Relaxed structures: amorphous SiO2/HfO2 with an oxide layer of 75% Al and 25% Ta

Each slab has the added oxide between SiO2 below and HfO2 above. Learned potentials melted, quenched and relaxed it. DFT then relaxed only its middle, for up to 12 steps.

A slab (Al6Hf24O110Si24Ta2), relaxed in r2SCAN:
166
Lattice="10.5 0 0 0 10.5 0 0 0 29" pbc="T T F"
O 2.996 5.014 5.252
O 5.246 6.572 5.592
O 5.366 3.873 5.653
Si 4.455 5.193 5.955
O 0.257 4.085 6.216
O 7.318 8.254 6.187
Si 1.819 4.564 6.319
O 7.016 1.911 6.391
O 10.146 8.079 6.541
Si 5.887 7.631 6.677
O 3.101 0.407 6.773
O 2.465 3.141 6.84
Si 5.922 2.995 6.913
O 4.772 8.794 6.93
O 1.563 6.036 6.983
Si 8.675 8.676 7.025
O 8.685 10.321 7.074
Si 8.118 1.306 7.425
Si 0.922 7.451 7.422
O 2.119 8.527 7.359
Si 3.167 1.871 7.521
O 9.255 2.443 7.536
Si 3.418 9.474 7.506
O 4.248 5.209 7.612
O 4.739 2.2 7.669
Si 10.026 3.853 7.669
O 6.521 4.073 8.004
O 9.201 5.213 8.07
O 6.17 6.789 8.05
Si 5.619 5.339 8.523
O 8.483 7.932 8.45
O 7.323 1.287 8.84
O 0.644 3.569 8.823
O 0.328 7.123 8.915
O 2.486 1.594 8.976
Si 9.276 6.598 8.969
O 3.622 9.763 9.108
Si 2.717 0.307 9.946
O 5.276 5.175 10.037
O 8.422 6.225 10.304
Si 1.127 3.893 10.37
O 1.277 10.19 10.351
Si 7.185 1.18 10.464
O 2.721 3.657 10.75
O 5.758 1.723 10.998
O 0.852 5.377 10.997
O 3.237 6.717 10.986
O 7.288 10.14 10.977
Si 4.738 6.165 11.198
O 3.465 0.579 11.319
O 8.31 2.037 11.272
O 0.235 2.897 11.26
O 5.927 7.272 11.257
Si 7.482 6.79 11.503
O 0.737 8.003 11.742
Si 0.692 9.645 11.752
O 9.67 10.105 11.843
Si 4.685 1.225 12.128
Si 9.482 2.614 12.206
Si 3.451 3.879 12.199
O 8.291 7.978 12.181
Si 8.194 9.587 12.212
Ta 1.758 6.568 12.258
O 4.589 5.032 12.357
O 7.239 5.63 12.568
O 4.062 2.557 12.833
O 1.5 10.062 13.043
O 8.935 3.858 13.091
O 2.282 4.527 13.149
O 5.212 0.292 13.287
O 10.146 1.688 13.368
O 3.109 7.354 13.476
O 7.702 9.952 13.687
Si 7.838 4.813 13.796
O 0.778 6.235 14.073
O 6.505 4.079 14.469
Al 6.167 10.041 14.486
Al 1.638 10.009 14.711
Si 10.239 1.931 14.942
O 8.547 5.805 14.857
Hf 1.91 4.764 15.123
O 3.061 0.35 15.256
Hf 3.565 7.724 15.333
O 0.95 2.97 15.418
O 8.81 2.383 15.476
Hf 9.986 6.943 15.543
O 5.215 8.858 15.48
O 0.458 0.588 15.592
O 1.762 8.501 15.62
O 3.535 3.318 15.709
O 3.634 5.725 15.662
Ta 5.289 4.228 15.914
O 9.659 8.85 15.921
O 6.607 0.22 16.076
Al 7.664 1.549 16.43
O 6.085 5.855 16.415
Hf 2.459 1.699 16.453
O 0.748 5.643 16.612
O 6.292 2.744 16.764
O 8.967 0.831 17.528
Hf 5.416 9.747 17.537
Hf 10.444 9.729 17.482
O 9.283 6.927 17.579
O 4.062 7.897 17.64
O 4.199 1.04 17.657
O 1.605 0.358 17.816
O 4.766 4.331 17.99
Hf 5.613 6.405 18.246
Al 0.415 6.288 18.29
O 0.962 8.021 18.276
O 6.676 8.224 18.349
Al 5.63 2.353 18.462
O 2.264 2.755 18.488
O 6.493 0.687 18.657
O 1.949 5.851 19.109
O 7.195 2.991 19.198
Hf 8.396 7.575 19.206
Hf 3.198 4.273 19.308
O 7.25 5.783 19.284
Hf 2.756 7.977 19.339
Hf 2.934 0.716 19.36
Hf 8.321 1.179 19.36
O 9.27 9.529 19.401
O 4.361 9.633 19.548
Al 8.346 4.298 19.661
O 9.742 5.861 19.745
O 4.453 2.496 19.849
O 9.55 2.765 19.81
O 4.365 6.18 19.825
O 1.9 9.626 20.015
O 3.232 0.838 21.437
O 8.483 0.838 21.426
O 3.233 4.317 21.435
O 8.484 4.315 21.427
O 3.245 7.827 21.432
O 8.496 7.827 21.422
O 0.513 0.829 21.632
O 5.761 0.828 21.631
O 0.513 4.322 21.633
O 5.762 4.322 21.631
O 0.523 7.825 21.623
O 5.772 7.826 21.619
Hf 4.645 2.576 21.922
Hf 9.896 2.574 21.916
Hf 4.657 6.075 21.913
Hf 9.909 6.073 21.909
Hf 4.656 9.576 21.915
Hf 9.909 9.575 21.907
Hf 1.986 0.826 23.023
Hf 7.24 0.827 23.015
Hf 1.988 4.322 23.022
Hf 7.24 4.322 23.015
Hf 1.994 7.824 23.016
Hf 7.246 7.825 23.007
O 0.839 2.574 23.445
O 3.283 2.577 23.404
O 6.091 2.576 23.444
O 8.533 2.576 23.395
O 0.85 6.078 23.44
O 3.291 6.074 23.386
O 6.101 6.079 23.436
O 8.541 6.074 23.378
O 0.849 9.572 23.439
O 3.29 9.577 23.387
O 6.102 9.573 23.437
O 8.541 9.578 23.376

A slab (Al6Hf24O110Si24Ta2), relaxed in r2SCAN:
166
Lattice="10.5 0 0 0 10.5 0 0 0 29" pbc="T T F"
O 10.183 8.895 5.271
O 0.717 1.18 5.494
O 9.416 6.224 5.542
O 10.373 3.712 5.62
O 7.665 4.291 5.892
O 4.187 0.811 5.989
O 5.076 3.48 6.034
Si 9.2 7.764 6.037
Si 0.645 10.102 5.966
O 7.568 8.087 6.091
O 2.205 9.547 6.122
O 2.51 2.918 6.171
Si 9.216 4.729 6.196
Si 0.905 2.618 6.297
O 4.89 8.663 6.444
Si 3.995 2.358 6.563
Si 6.223 4.49 6.64
O 5.842 6.102 6.601
Si 3.746 9.859 6.663
Si 6.169 7.696 6.9
O 10.27 10.38 7.3
O 9.73 7.758 7.572
O 9.373 4.705 7.826
O 0.59 2.769 7.917
O 4.166 2.169 8.183
O 6.368 3.982 8.168
Si 9.988 9.17 8.313
O 3.679 10.112 8.283
O 6.127 0.39 8.465
O 6.428 7.874 8.523
Si 10.389 3.931 8.839
Si 4.596 0.791 8.946
O 0.977 9.071 8.934
Si 6.924 9.456 9.019
O 8.571 9.499 8.991
O 0.89 5.056 9.422
Si 6.446 4.136 9.79
O 9.621 3.338 10.117
O 7.098 2.71 10.264
O 7.353 5.351 10.395
O 4.471 0.819 10.545
O 5.003 4.394 10.514
Si 1.374 8.79 10.509
O 6.409 9.34 10.521
Si 0.529 5.96 10.722
O 9.544 6.622 10.701
O 9.153 0.901 10.823
O 1.546 7.209 10.758
Si 8.556 2.414 10.899
O 2.72 9.508 10.978
O 4.976 6.951 11.202
O 0.163 9.356 11.446
Si 8.166 6.248 11.487
Si 5.901 8.228 11.572
Si 4.699 5.436 11.745
Si 3.899 10.328 11.711
Si 10.104 0.26 11.98
O 0.667 4.953 11.999
O 7.306 7.536 12.033
O 3.15 5.399 12.178
O 0.833 1.274 12.325
O 4.915 9.247 12.415
O 8.448 2.666 12.497
O 8.591 5.457 12.805
O 3.352 0.822 12.855
Si 1.924 4.792 12.996
O 5.488 5.047 13.101
Si 2.032 1.618 13.339
O 9.249 0.145 13.36
O 2.304 3.243 13.38
O 6.598 0.479 14.013
Ta 8.189 1.551 14.1
O 1.465 5.533 14.355
Hf 8.86 4.563 14.493
O 7.24 3.416 14.579
O 9.812 2.639 14.72
O 1.898 1.305 14.923
Hf 5.777 4.797 15.044
O 10.35 7.495 15.096
O 2.52 7.842 15.265
O 7.608 5.905 15.433
Si 1.286 6.805 15.412
O 5.241 6.822 15.42
O 4.865 1.492 15.763
Ta 6.222 0.242 15.885
O 7.912 1.178 16.005
Hf 3.037 2.514 16.041
O 4.096 4.252 16.033
O 7.757 8.781 15.995
Al 6.777 7.352 16.1
Al 3.962 7.811 16.186
Al 10.345 2.802 16.405
Al 9.423 8.218 16.377
O 9.305 4.246 16.536
O 5.056 9.224 16.538
O 1.41 3.537 16.634
O 1.245 6.208 16.899
O 6.35 4.416 17.187
O 10.386 9.163 17.522
O 9.236 6.909 17.621
O 10.35 1.529 17.656
O 3.687 6.87 17.685
O 2.889 1.452 17.764
O 6.564 6.786 17.794
O 6.146 0.556 17.928
Hf 8.147 5.145 17.915
Al 1.293 4.924 18.044
Hf 4.703 5.096 18.148
O 3.008 9.436 18.103
Hf 1.247 10.416 18.252
Al 4.66 10.109 18.387
O 2.841 4.243 18.651
O 10.461 4.144 18.908
O 7.991 3.321 18.953
O 5.042 3.342 19.289
Hf 10.024 7.751 19.325
Hf 6.575 1.951 19.36
Hf 9.805 2.373 19.43
Hf 2.995 7.73 19.402
Hf 3.205 2.438 19.488
Hf 6.726 7.734 19.549
O 4.984 8.758 19.478
O 1.343 6.368 19.626
O 8.345 8.782 19.598
O 1.182 8.968 19.711
O 4.6 0.88 19.845
O 8.281 1.027 19.946
O 1.257 1.273 19.854
O 8.198 6.112 19.857
O 4.749 6.168 19.901
O 3.005 2.129 21.526
O 6.504 2.126 21.527
O 10.01 2.131 21.528
O 3.003 7.378 21.525
O 6.507 7.375 21.523
O 10.015 7.381 21.526
O 6.503 4.849 21.72
O 3.001 4.851 21.723
O 10.005 4.852 21.719
O 3.006 10.102 21.726
O 6.504 10.099 21.72
O 10.007 10.101 21.725
Hf 1.256 0.717 22.012
Hf 4.754 0.715 22.011
Hf 8.254 0.713 22.012
Hf 1.254 5.968 22.009
Hf 4.752 5.963 22.005
Hf 8.253 5.964 22.007
Hf 3.001 3.378 23.112
Hf 6.501 3.377 23.111
Hf 10.004 3.38 23.112
Hf 3.005 8.627 23.111
Hf 6.504 8.625 23.109
Hf 10.007 8.629 23.113
O 1.254 2.087 23.485
O 4.753 2.082 23.485
O 8.25 2.082 23.483
O 1.25 4.529 23.538
O 4.753 4.523 23.533
O 8.252 4.524 23.534
O 1.254 7.335 23.485
O 4.756 7.33 23.478
O 8.255 7.332 23.478
O 1.256 9.777 23.542
O 4.756 9.772 23.536
O 8.253 9.773 23.537

A slab (Al6Hf24O110Si24Ta2), relaxed in r2SCAN:
166
Lattice="10.5 0 0 0 10.5 0 0 0 29" pbc="T T F"
O 1.71 0.561 5.28
O 2.025 3.406 5.408
O 8.828 3.955 5.719
O 2.77 6.049 5.67
O 9.518 6.581 5.66
O 4.935 7.755 5.783
O 2.35 8.626 5.788
O 10.242 9.147 5.754
Si 1.447 2 6.001
O 10.325 1.927 6.124
Si 1.227 9.735 6.124
O 7.623 1.511 6.229
Si 3.375 7.465 6.239
O 7.717 8.217 6.335
Si 2.111 4.739 6.384
Si 9.323 7.994 6.442
Si 8.882 2.516 6.496
Si 9.522 5.212 6.503
Si 6.15 8.318 6.755
O 5.924 9.937 6.847
O 0.576 4.932 6.883
Si 6.875 0.625 7.395
O 2.175 1.933 7.459
O 3.033 4.495 7.68
O 1.116 10.161 7.713
O 8.635 5.38 7.87
O 3.365 7.484 7.864
O 9.944 7.774 7.949
O 8.842 2.826 8.094
O 5.944 7.46 8.135
O 8.086 10.448 8.24
O 5.98 1.523 8.387
Si 1.67 0.915 8.611
Si 8.258 4.146 8.846
Si 4.543 7.228 8.953
O 6.67 3.954 9.069
O 0.134 1.256 9.203
Si 3.357 4.437 9.248
Si 9.207 0.441 9.426
Si 5.771 2.686 9.491
O 4.232 3.113 9.541
Si 10.156 8.078 9.494
O 4.275 5.739 9.556
O 2.75 0.6 9.759
O 1.192 7.977 10.027
O 9.649 9.508 9.998
O 2.04 4.256 10.177
O 4.573 8.172 10.249
O 8.998 4.233 10.258
O 9.262 7.022 10.346
O 8.384 1.144 10.621
O 6.147 2.339 11.033
Si 2.556 0.726 11.396
O 1.512 1.942 11.552
Si 1.72 3.556 11.632
Si 1.529 8.245 11.607
Si 7.481 1.768 11.807
Si 4.366 7.773 11.815
Si 9.234 4.188 11.852
Si 9.281 7.081 11.949
O 1.882 9.82 11.89
O 2.807 7.362 12.02
O 0.304 4.088 12.161
O 3.886 1.183 12.257
O 5.337 6.609 12.342
O 0.228 7.684 12.439
O 8.338 2.99 12.462
O 8.853 5.63 12.507
O 2.921 3.854 12.635
O 8.177 8.116 12.572
O 4.689 9.103 12.625
O 6.876 0.795 12.936
Al 4.343 3.048 13.117
O 5.506 4.29 13.475
Hf 5.137 0.116 13.686
Si 5.424 5.855 13.791
Ta 7.974 8.363 14.402
O 4.581 2.011 14.521
O 6.799 6.481 14.543
O 4.19 6.329 14.722
O 8.936 9.894 14.653
O 6.347 9.226 14.964
O 3.993 10.116 15.394
O 9.618 2.143 15.462
O 0.353 4.915 15.477
O 9.062 7.219 15.455
O 1.7 7.528 15.639
Al 9.33 0.49 15.938
O 1.952 2.481 15.938
Al 0.17 6.596 15.933
Al 3.24 6.733 16.065
Hf 3.716 1.455 16.248
Al 7.239 6.067 16.239
Ta 0.329 3.249 16.344
O 5.833 4.988 16.514
O 0.207 10.089 16.721
Hf 5.412 9.231 16.816
O 5.599 0.753 17.066
O 3.748 8.107 17.135
O 8.392 5.155 17.198
O 6.773 7.56 17.216
Hf 1.789 9.008 17.264
O 8.291 0.383 17.385
O 3.131 5.51 17.446
O 0.45 7.041 17.629
O 2.864 0.271 17.805
O 3.975 2.735 17.815
O 10.402 1.937 17.988
O 0.441 4.33 18.041
Hf 4.905 4.528 18.028
O 6.46 3.131 18.606
Al 1.882 5.117 18.629
Hf 9.877 0.014 18.718
Hf 6.727 1.078 18.776
O 6.108 9.446 18.827
Hf 7.783 4.633 18.96
O 8.82 8.727 19.123
O 0.936 9.115 19.095
O 5.943 5.833 19.309
Hf 7.032 7.782 19.288
Hf 3.223 1.687 19.398
O 2.293 3.595 19.535
Hf 10.39 7.402 19.491
Hf 0.288 2.931 19.666
O 8.508 0.847 19.918
O 5.031 1.051 19.942
O 8.984 3.6 19.944
O 1.47 6.167 19.948
O 8.599 6.335 19.893
O 1.352 1.097 19.97
O 3.368 2.208 21.61
O 6.868 2.215 21.615
O 10.361 2.212 21.604
O 3.376 7.457 21.605
O 6.883 7.463 21.609
O 10.367 7.458 21.6
O 3.373 4.929 21.806
O 6.872 4.936 21.812
O 10.371 4.93 21.802
O 3.375 10.181 21.797
O 6.873 10.185 21.805
O 10.369 10.184 21.794
Hf 1.62 0.797 22.083
Hf 5.123 0.8 22.096
Hf 8.621 0.804 22.089
Hf 1.622 6.043 22.087
Hf 5.123 6.048 22.095
Hf 8.625 6.051 22.091
Hf 3.369 3.458 23.198
Hf 6.87 3.465 23.202
Hf 10.368 3.459 23.194
Hf 3.374 8.71 23.188
Hf 6.878 8.713 23.194
Hf 10.373 8.712 23.184
O 1.613 2.163 23.559
O 5.116 2.166 23.572
O 8.621 2.17 23.567
O 1.62 4.606 23.621
O 5.117 4.609 23.626
O 8.622 4.614 23.623
O 1.622 7.415 23.553
O 5.128 7.416 23.564
O 8.632 7.419 23.566
O 1.624 9.857 23.609
O 5.123 9.857 23.618
O 8.626 9.863 23.616

A slab (Al6Hf24O110Si24Ta2), relaxed in r2SCAN:
166
Lattice="10.5 0 0 0 10.5 0 0 0 29" pbc="T T F"
O 8.546 9.016 5.284
O 9.991 1.163 5.481
O 8.214 6.169 5.513
O 1.482 3.083 5.909
O 9.409 3.753 5.926
Si 7.879 7.685 6.047
Si 9.007 10.452 6.035
O 6.736 4.058 6.11
O 2.165 5.665 6.193
O 6.249 7.796 6.203
O 7.59 0.715 6.252
Si 10.462 2.546 6.27
Si 8.198 4.75 6.356
O 4.088 3.887 6.53
O 3.49 7.952 6.496
Si 2.477 4.132 6.677
O 5.176 10.099 6.719
Si 4.969 8.501 6.941
Si 2.273 7.023 7.091
O 0.841 7.789 7.14
Si 5.566 3.624 7.158
Si 6.334 0.602 7.271
O 9.816 9.944 7.36
O 5.664 2.043 7.471
O 8.616 7.689 7.485
O 10.492 2.224 7.853
Si 10.016 8.405 7.861
O 8.33 4.993 7.973
O 2.137 4.033 8.262
O 4.992 8.235 8.529
O 6.987 0.029 8.636
O 5.89 4.426 8.557
O 2.608 6.528 8.616
Si 7.31 4.896 9.237
Si 0.038 1.739 9.384
Si 2.621 5.145 9.38
O 10.241 7.994 9.403
O 1.133 0.557 9.538
O 9.055 1.247 9.742
O 6.681 6.281 9.833
Si 7.844 0.233 10.021
Si 4.434 8.622 10.025
O 4.044 4.951 10.126
O 2.989 9.365 10.147
O 7.49 3.779 10.419
O 1.417 5.289 10.434
O 0.381 2.875 10.505
O 8.466 9.341 10.597
Si 5.266 5.947 10.668
O 5.548 9.515 10.731
Si 1.738 10.198 10.784
O 4.429 7.284 10.931
Si 9.785 8.439 10.894
O 7.011 0.876 11.282
Si 1.001 4.079 11.382
O 0.573 9.256 11.422
Si 6.543 3.681 11.807
O 5.964 5.198 11.914
O 5.082 2.91 12.007
O 9.569 7.3 12.042
O 1.99 0.65 12.054
Si 6.069 10.266 12.057
O 2.354 3.663 12.169
O 10.245 4.685 12.273
O 4.762 0.303 12.818
O 7.615 3.265 12.925
Si 3.789 3.403 12.906
O 6.926 9.412 13.101
Al 9.265 3.514 13.224
Ta 10.027 6.363 13.696
O 0.117 2.519 13.755
O 4.194 4.629 13.835
O 1.325 6.623 13.834
O 5.641 6.885 13.79
Hf 1.301 0.785 13.906
O 3.35 2.195 13.935
Si 4.159 0.776 14.232
Al 6.788 8.066 14.164
O 8.36 7.268 14.466
O 9.559 4.589 14.631
O 10.371 10.162 14.621
Si 4.931 5.795 14.706
O 2.883 10.419 14.716
O 5.328 0.97 15.285
Al 0.373 3.481 15.325
O 3.649 6.586 15.344
O 10.359 6.837 15.695
O 5.918 5.172 15.829
O 6.514 8.738 15.79
Ta 1.894 6.788 15.893
Al 6.468 10.455 16.016
O 0.754 1.882 16.072
O 1.296 4.72 16.169
Al 8.83 7.458 16.184
Hf 9.733 0.138 16.407
O 7.892 1.004 16.408
O 1.746 8.474 16.545
O 8.772 9.02 16.93
O 8.038 6.646 17.547
O 8.064 3.523 17.704
Hf 6.492 5.05 17.747
O 2.938 3.202 17.804
O 5.558 3.226 17.784
O 2.553 6.372 17.754
O 5.42 6.886 17.787
O 6.039 10.365 17.787
O 3.009 10.362 17.862
Hf 1.813 1.495 17.968
O 0.439 10.474 18
Hf 6.68 8.402 18.092
Hf 6.877 1.804 18.165
Hf 1.539 4.648 18.255
Al 1.516 8.984 18.276
O 0.418 2.835 18.632
O 0.215 7.905 18.777
O 10.36 5.218 19.129
Hf 3.992 6.817 19.281
Hf 4.222 3.273 19.393
Hf 9.163 3.53 19.389
O 5.173 5.085 19.4
Hf 9.235 6.911 19.396
Hf 4.24 10.327 19.418
O 5.192 8.566 19.524
O 5.334 1.545 19.603
O 8.052 1.792 19.725
O 7.832 8.364 19.71
O 2.661 8.581 19.679
O 2.733 1.559 19.82
O 7.886 5.13 19.802
O 2.712 4.983 19.851
O 3.871 3.33 21.465
O 9.121 3.331 21.472
O 3.873 6.829 21.463
O 9.124 6.827 21.471
O 3.872 10.326 21.463
O 9.124 10.328 21.472
O 1.343 3.333 21.66
O 6.595 3.334 21.663
O 1.345 6.832 21.662
O 6.597 6.834 21.665
O 1.344 10.333 21.663
O 6.596 10.335 21.663
Hf 2.458 1.584 21.948
Hf 2.459 5.083 21.948
Hf 2.461 8.583 21.948
Hf 7.71 1.584 21.955
Hf 7.711 5.084 21.957
Hf 7.712 8.584 21.956
Hf 5.124 3.333 23.049
Hf 5.124 6.833 23.05
Hf 5.123 10.332 23.048
Hf 10.376 3.332 23.054
Hf 10.376 6.832 23.054
Hf 10.376 10.332 23.055
O 3.829 1.581 23.418
O 9.08 1.584 23.428
O 3.831 5.084 23.42
O 9.081 5.084 23.43
O 3.83 8.581 23.421
O 9.082 8.58 23.429
O 1.022 1.584 23.476
O 6.27 1.583 23.476
O 1.024 5.082 23.474
O 6.27 5.082 23.477
O 1.022 8.584 23.475
O 6.27 8.585 23.476

A slab (Al6Hf24O110Si24Ta2), relaxed in r2SCAN:
166
Lattice="10.5 0 0 0 10.5 0 0 0 29" pbc="T T F"
O 1.194 2.421 5.259
O 9.444 0.815 5.618
O 1.853 4.984 5.641
O 3.773 2.955 5.684
O 1.628 7.661 5.736
O 5.391 8.342 5.893
O 7.312 9.922 5.917
O 5.031 0.62 6.033
Si 2.246 3.444 5.976
O 3.962 6.274 5.963
O 1.341 10.381 6.037
Si 0.433 1.247 6.08
O 9.752 8.802 6.207
Si 2.404 6.354 6.331
O 6.418 5.698 6.464
Si 0.856 8.887 6.475
Si 5.823 9.786 6.506
Si 8.786 10.09 6.47
Si 4.861 2.137 6.591
O 6.269 3.005 6.603
Si 5.295 6.881 6.606
Si 6.443 4.4 7.456
O 0.125 1.775 7.584
O 2.088 3.343 7.575
O 2.34 6.485 7.96
O 4.353 1.982 8.142
O 1.108 8.76 8.072
O 5.719 9.681 8.135
O 8.699 10.322 8.085
O 5.27 7.155 8.208
O 5.158 4.375 8.451
O 7.704 4.504 8.487
Si 0.986 2.712 8.564
Si 1.553 7.498 8.974
O 7.421 7.244 9.086
Si 5.941 8.342 9.064
O 0.121 3.906 9.211
Si 4.388 3.184 9.251
O 0.274 6.639 9.425
Si 7.608 5.745 9.623
O 1.346 1.643 9.74
Si 8.524 10.236 9.697
O 2.989 3.869 9.769
O 7.188 9.41 10.04
Si 10.475 5.221 10.125
O 10.138 9.895 10.154
O 2.39 7.841 10.296
O 8.421 1.212 10.507
O 4.914 8.072 10.457
O 8.925 5.443 10.579
O 6.269 5.543 10.556
Si 0.817 0.417 10.673
O 4.991 2.598 10.667
O 2.271 10.203 11.02
Si 2.682 4.559 11.203
Si 3.223 8.903 11.154
O 1.125 5.017 11.301
O 3.711 5.809 11.345
Si 5.179 6.475 11.262
Si 9.07 1.649 11.923
O 0.105 1.087 11.998
Si 4.588 2.794 12.24
O 9.212 3.284 12.158
O 3.074 3.443 12.319
O 3.846 8.888 12.6
O 5.712 6.875 12.698
O 5.562 3.978 12.833
O 6.862 9.434 13.113
O 8.114 1.242 13.181
O 4.728 1.532 13.22
Al 5.458 8.483 13.22
Ta 9.196 4.364 13.703
O 10.374 5.747 14.009
Si 7.736 10.395 14.022
Si 5.97 4.346 14.339
O 7.51 4.896 14.309
O 9.098 9.864 14.655
Al 5.267 1.51 14.864
O 9.704 3.195 14.993
O 5.024 5.478 15.036
O 5.144 8.342 15
O 2.544 6.902 15.122
O 6.601 0.314 15.257
O 5.865 3.069 15.296
Al 0.858 6.272 15.398
O 1.637 1.604 15.564
Al 0.68 2.991 15.901
Ta 4.168 6.874 15.894
O 4.24 0.559 16.013
Al 9.35 8.852 16.021
O 1.36 4.634 16.051
O 0.218 7.732 16.165
O 7.812 8.007 16.18
Al 5.341 9.65 16.196
Hf 2.541 0.928 17.113
O 4.015 8.58 17.161
O 9.1 9.96 17.518
O 3.437 6.087 17.567
O 0.751 2.746 17.697
O 3.334 2.725 17.683
O 6.051 6.004 17.745
O 8.611 2.564 17.804
O 8.613 5.832 17.805
O 6.26 9.641 17.756
O 1.424 9.749 17.832
O 6.149 2.489 17.986
Hf 7.454 7.538 17.979
Hf 2.098 4.353 18.105
O 0.998 6.143 18.113
Hf 2.102 7.87 18.126
Hf 7.542 0.846 18.191
Hf 7.43 4.21 18.257
O 3.73 0.595 18.972
Hf 4.661 2.471 19.271
Hf 4.754 6.059 19.349
O 8.962 7.901 19.291
Hf 4.86 9.481 19.349
Hf 10.254 9.744 19.258
Hf 10.051 2.544 19.359
Hf 9.95 6.078 19.368
O 3.626 4.37 19.514
O 3.561 7.827 19.565
O 8.834 0.797 19.669
O 8.846 4.27 19.699
O 6.145 7.786 19.736
O 6.149 0.721 19.809
O 0.85 0.918 19.809
O 0.892 4.251 19.785
O 6.139 4.388 19.803
O 0.907 7.993 19.785
O 10.233 6.089 21.449
O 4.983 9.586 21.45
O 10.234 9.589 21.449
O 4.985 2.586 21.452
O 10.235 2.587 21.45
O 4.984 6.088 21.451
O 2.263 2.58 21.647
O 7.512 2.581 21.647
O 2.262 6.078 21.646
O 7.513 6.079 21.648
O 2.262 9.58 21.646
O 7.512 9.58 21.646
Hf 1.149 0.83 21.935
Hf 6.399 0.829 21.934
Hf 1.15 4.33 21.934
Hf 6.4 4.331 21.936
Hf 1.15 7.83 21.933
Hf 6.399 7.83 21.935
Hf 3.735 2.579 23.037
Hf 8.986 2.58 23.036
Hf 3.735 6.079 23.036
Hf 8.986 6.08 23.035
Hf 3.735 9.578 23.034
Hf 8.985 9.58 23.035
O 5.031 0.831 23.407
O 10.281 0.835 23.408
O 5.03 4.334 23.407
O 10.281 4.335 23.405
O 5.03 7.834 23.408
O 10.281 7.835 23.405
O 2.59 0.829 23.461
O 7.84 0.83 23.459
O 2.589 4.329 23.461
O 7.84 4.33 23.463
O 2.59 7.828 23.459
O 7.841 7.83 23.46
